Relaxed crystal structures

YbAgS2 (I41/amd), relaxed in r2SCAN+rVV10:
{"group": "I4_1/amd", "origin": 2, "cell": {"a": 5.352, "c": 11.516}, "sites": [["Ag", "4a", 0, 0.75, 0.125], ["Yb", "4b", 0, 0.25, 0.375], ["S", "8e", 0, 0.25, 0.1365]]}

AgScSe2 (P3m1), relaxed in r2SCAN+rVV10:
{"group": "P3m1", "cell": {"a": 3.929, "c": 7.019}, "sites": [["Sc", "1a", 0, 0, 0], ["Se", "1b", "1/3", "2/3", 0.2013], ["Se", "1c", "2/3", "1/3", 0.7777], ["Ag", "1b", "1/3", "2/3", 0.5616]]}

LuAgS2 (I41/amd), relaxed in r2SCAN+rVV10:
{"group": "I4_1/amd", "origin": 2, "cell": {"a": 5.341, "c": 11.558}, "sites": [["Ag", "4a", 0, 0.75, 0.125], ["Lu", "4b", 0, 0.25, 0.375], ["S", "8e", 0, 0.25, 0.1446]]}
